Relaxed structures from a DFT study of the aqueous cleavage of the Zr-N bond of Zr(OH)3-NH2 (a cluster model of the oxidised surface of a nitride of Zr) by H3PO4; 3 further explicit waters

They can include metastable forms and fragments. Learned potentials proposed many of the starting structures.

The reactants' complex (14 H, 1 N, 10 O, 1 P and 1 Zr atoms, singlet), relaxed in B3LYP-D4 in a continuum of water:
27
pbc="F F F"
O 1.644 1.1 1.099
Zr 0.153 -0.258 1.098
O -1.396 1.046 0.876
O -0.009 -0.768 2.984
N 1.891 -1.895 0.884
O 1.284 3.318 -0.292
P 0.26 3.151 -1.515
O 0.579 1.862 -2.249
O -1.185 3.026 -0.834
O 0.28 4.416 -2.31
O -1.819 -2.048 -1.887
O -1.128 -2.132 0.718
O 0.245 -0.398 -1.12
H 2.569 0.982 1.36
H -2.025 1.253 1.583
H -0.237 -1.45 3.627
H 2.572 -1.832 1.647
H 1.532 -2.854 0.897
H 1.442 2.474 0.233
H 2.42 -1.794 0.014
H -1.282 2.254 -0.191
H -2.666 -1.655 -2.153
H -1.697 -2.817 -2.468
H -1.814 -2.344 1.369
H -1.528 -2.23 -0.184
H -0.451 -0.909 -1.591
H 0.368 0.504 -1.596

The products' complex (14 H, 1 N, 10 O, 1 P and 1 Zr atoms, singlet), relaxed in B3LYP-D4 in a continuum of water:
27
pbc="F F F"
O -2.175 -1.164 1.52
Zr -0.209 -0.74 1.185
O 0.549 -2.048 2.458
O -0.116 1.135 2.013
N 0.817 2.88 0.079
O -1.728 -1.212 -2.423
P -0.377 -0.851 -1.67
O 0.666 -0.592 -2.717
O -0.626 0.334 -0.692
O -0.047 -1.977 -0.644
O 2.399 1.081 -1.508
O 2.07 -0.35 0.745
O -3.632 -1.672 -0.676
H -2.461 -1.745 2.24
H 1.278 -2.648 2.659
H 0.463 2.253 0.853
H 0.019 3.243 -0.453
H 1.344 3.667 0.469
H -2.498 -1.391 -1.791
H 0.332 1.267 2.862
H -4.346 -1.019 -0.727
H 1.837 0.495 -2.084
H 3.256 1.177 -1.95
H 2.61 -1.154 0.701
H 2.297 0.177 -0.068
H -3.146 -1.47 0.173
H 1.425 2.325 -0.557

An intermediate (14 H, 1 N, 10 O, 1 P and 1 Zr atoms, singlet), relaxed in B3LYP-D4 in a continuum of water:
27
pbc="F F F"
O 1.577 -1.711 2.181
Zr 0.376 -0.748 0.963
O -1.347 -1.796 1.108
O 2.243 0.358 0.241
N 1.027 -2.212 -0.806
O -2.607 1.404 -1.351
P -1.099 1.703 -0.968
O -0.469 2.508 -2.057
O -0.421 0.36 -0.671
O -1.131 2.513 0.395
O 2.216 1.916 -1.912
O -0.156 0.884 2.118
O -3.549 -0.494 0.199
H 2.413 -2.027 2.541
H -1.486 -2.649 1.543
H 3.138 0.016 0.381
H 2.018 -2.122 -1.049
H 0.499 -2.026 -1.662
H -3.021 0.697 -0.755
H 2.255 0.925 -0.587
H -2.766 -0.995 0.555
H 1.267 2.164 -2.047
H 2.469 1.434 -2.714
H -0.764 1.957 1.175
H 0.441 1.27 2.775
H -3.994 -0.13 0.98
H 0.872 -3.197 -0.574

An intermediate (14 H, 1 N, 10 O, 1 P and 1 Zr atoms, singlet), relaxed in B3LYP-D4 in a continuum of water:
27
pbc="F F F"
O -1.578 0.535 -1.795
Zr -1.727 -0.526 -0.127
O -3.632 -0.904 -0.036
O -0.859 -2.307 -0.675
N -1.974 1.481 1.107
O 1.725 -2.019 -0.392
P 1.743 -0.867 0.71
O 0.523 0.106 0.214
O 1.289 -1.389 2.046
O 3.047 -0.144 0.621
O 3.63 0.875 -1.83
O -1.317 -1.273 2.001
O 1.091 1.755 -1.678
H -0.773 1.004 -2.077
H -4.457 -1.185 0.375
H -1.19 -3.141 -0.31
H -1.07 1.905 1.33
H -2.502 2.179 0.576
H 0.769 -2.292 -0.579
H 0.783 0.794 -0.5
H -2.467 1.359 1.997
H 3.528 0.487 -0.923
H 4.334 1.536 -1.751
H -0.327 -1.365 2.174
H -1.706 -0.836 2.774
H 1.065 2.685 -1.403
H 2.05 1.548 -1.85

An intermediate (14 H, 1 N, 10 O, 1 P and 1 Zr atoms, singlet), relaxed in B3LYP-D4 in a continuum of water:
27
pbc="F F F"
O 1.544 -1.346 1.959
Zr 0.285 -0.419 0.654
O -1.441 -1.33 1.178
O 2.227 0.483 -0.115
N 0.814 -2.363 -0.564
O -2.519 1.28 -1.522
P -0.956 1.341 -1.254
O -0.396 2.404 -2.15
O -0.341 -0.079 -1.435
O -0.694 1.533 0.267
O 2.285 2.419 -1.897
O 0.333 0.875 2.564
O -3.685 -0.535 -0.032
H 2.118 -2.089 1.73
H -1.525 -2.061 1.807
H 3.003 0.526 0.464
H 1.739 -2.295 -0.999
H 0.144 -2.509 -1.323
H -3.006 0.598 -0.954
H 2.307 1.217 -0.8
H -2.895 -0.869 0.48
H 1.307 2.474 -2.076
H 2.686 2.143 -2.735
H -0.383 1.516 2.704
H 0.501 0.436 3.414
H -4.271 -0.137 0.63
H 0.82 -3.214 0.005
